Relaxed surfaces of Ba2RuH6 (Fm-3m)

Miller indices refer to the conventional cell with roughly a = 8.0 Å. A slab's termination, or an adsorbate's site, needn't be the most stable one. Unless it was free, the lattice is the bulk crystal's, which may come from another functional.

A (221) slab (16 Ba, 48 H and 8 Ru atoms), relaxed in r2SCAN+rVV10:
72
Lattice="5.6456 0 0 0 16.9368 0 0 0 27.4193" pbc="T T F"
H 1.199 1.811 8.061
H 4.447 1.811 8.061
Ba 2.823 3.975 8.501
H 0 3.79 8.684
Ru 0 2.15 9.232
H 1.595 6.278 9.36
H 4.05 6.278 9.36
Ba 2.823 0.343 9.63
H 0 0.472 9.681
Ba 0 8.471 9.773
H 2.823 8.298 9.897
H 1.285 2.493 10.375
H 4.361 2.493 10.375
Ru 2.823 6.682 10.496
H 1.224 10.846 10.525
H 4.421 10.846 10.525
H 0 12.894 11.041
Ba 2.823 13.029 10.993
H 2.823 5.045 11.071
Ba 0 4.808 11.222
H 1.579 7.088 11.639
H 4.067 7.088 11.639
Ru 0 11.281 11.655
H 1.603 15.574 11.651
H 4.042 15.574 11.651
H 2.823 0.675 12.34
H 0 9.653 12.255
Ba 0 0.997 12.374
Ba 2.823 9.409 12.435
H 1.237 11.717 12.795
H 4.409 11.717 12.795
Ru 2.823 15.954 12.824
H 1.197 3.419 13.413
H 4.448 3.419 13.413
H 2.823 14.311 13.372
Ba 0 14.111 13.585
Ba 2.823 5.649 13.834
H 0 5.449 14.048
H 1.625 16.341 14.006
H 4.02 16.341 14.006
Ru 0 3.805 14.596
H 1.586 8.043 14.624
H 4.059 8.043 14.624
Ba 2.823 1.825 15.045
Ba 0 10.351 14.984
H 0 2.148 15.08
H 2.823 10.107 15.165
H 1.219 4.185 15.768
H 4.426 4.185 15.768
Ru 2.823 8.478 15.764
H 1.244 12.672 15.78
H 4.402 12.672 15.78
Ba 2.823 14.951 16.197
H 0 14.714 16.348
Ba 0 6.731 16.427
H 2.823 6.866 16.378
H 1.598 8.914 16.895
H 4.047 8.914 16.895
Ru 0 13.078 16.923
H 1.538 0.33 17.044
H 4.108 0.33 17.044
H 0 11.461 17.523
Ba 2.823 11.288 17.647
H 2.823 2.351 17.738
Ba 0 2.48 17.79
H 1.227 13.482 18.059
H 4.418 13.482 18.059
Ru 2.823 0.673 18.188
H 2.823 15.969 18.736
Ba 0 15.785 18.918
H 1.624 1.012 19.359
H 4.022 1.012 19.359

A (331) slab (12 Ba, 36 H and 6 Ru atoms), relaxed in r2SCAN+rVV10:
54
Lattice="5.6456 0 0 2.8228 12.3043 0 0 0 27.3375" pbc="T T F"
H 1.199 1.253 8.073
H 4.447 1.253 8.073
Ba 2.823 3.357 8.715
H 5.646 3.163 8.88
Ru 5.646 1.478 9.27
Ba 5.646 11.947 9.504
H 2.823 12.068 9.551
H 1.599 5.554 9.802
H 4.047 5.554 9.802
H 1.289 1.709 10.437
H 4.356 1.709 10.437
H 2.823 7.522 10.525
Ba 5.646 7.639 10.47
Ru 2.823 5.856 10.972
H 2.823 4.172 11.381
H 4.425 10.087 11.368
H 6.866 10.087 11.368
Ba 5.646 3.905 11.521
H 1.584 6.155 12.153
H 4.062 6.155 12.153
H 5.646 12.045 12.232
Ba 5.646 0.035 12.295
Ru 5.646 10.352 12.568
H 5.646 8.666 12.96
Ba 2.823 8.439 13.153
H 1.199 2.328 13.557
H 4.447 2.328 13.557
H 4.447 10.624 13.781
H 6.845 10.624 13.781
Ba 2.823 4.513 14.185
H 5.646 4.286 14.378
Ru 5.646 2.6 14.77
Ba 2.823 0.613 15.043
H 5.646 0.907 15.105
H 1.584 6.797 15.184
H 4.062 6.797 15.184
Ba 5.646 9.046 15.817
H 1.221 2.865 15.97
H 4.425 2.865 15.97
H 2.823 8.78 15.957
Ru 2.823 7.096 16.366
H 2.823 5.43 16.813
Ba 5.646 5.313 16.867
H 4.356 11.243 16.9
H 6.935 11.243 16.9
H 4.047 7.397 17.535
H 7.245 7.397 17.535
H 2.823 0.883 17.787
Ba 5.646 1.005 17.834
Ru 5.646 11.474 18.067
H 5.646 9.788 18.457
Ba 2.823 9.595 18.622
H 4.447 11.699 19.264
H 6.845 11.699 19.264

A (110) slab (8 Ba, 24 H and 4 Ru atoms), relaxed in r2SCAN+rVV10:
36
Lattice="5.6456 0 0 0 7.9841 0 0 0 26.7128" pbc="T T F"
H 1.193 0 8.076
H 4.453 0 8.076
H 0 1.732 9.241
Ba 2.823 1.864 9.16
Ba 2.823 6.12 9.16
H 0 6.252 9.241
Ru 0 0 9.298
H 1.285 0 10.494
H 4.361 0 10.494
H 1.598 3.992 10.617
H 4.048 3.992 10.617
Ru 2.823 3.992 11.84
H 2.823 2.264 11.859
H 2.823 5.72 11.859
Ba 0 2.001 11.978
Ba 0 5.983 11.978
H 1.624 3.992 13.082
H 4.021 3.992 13.082
H 1.198 0 13.631
H 4.447 0 13.631
Ba 2.823 1.991 14.735
Ba 2.823 5.993 14.735
Ru 0 0 14.873
H 0 1.728 14.854
H 0 6.256 14.854
H 1.225 0 16.096
H 4.421 0 16.096
H 1.538 3.992 16.219
H 4.108 3.992 16.219
Ru 2.823 3.992 17.415
H 2.823 2.26 17.472
H 2.823 5.724 17.472
Ba 0 2.128 17.553
Ba 0 5.856 17.553
H 1.63 3.992 18.637
H 4.016 3.992 18.637
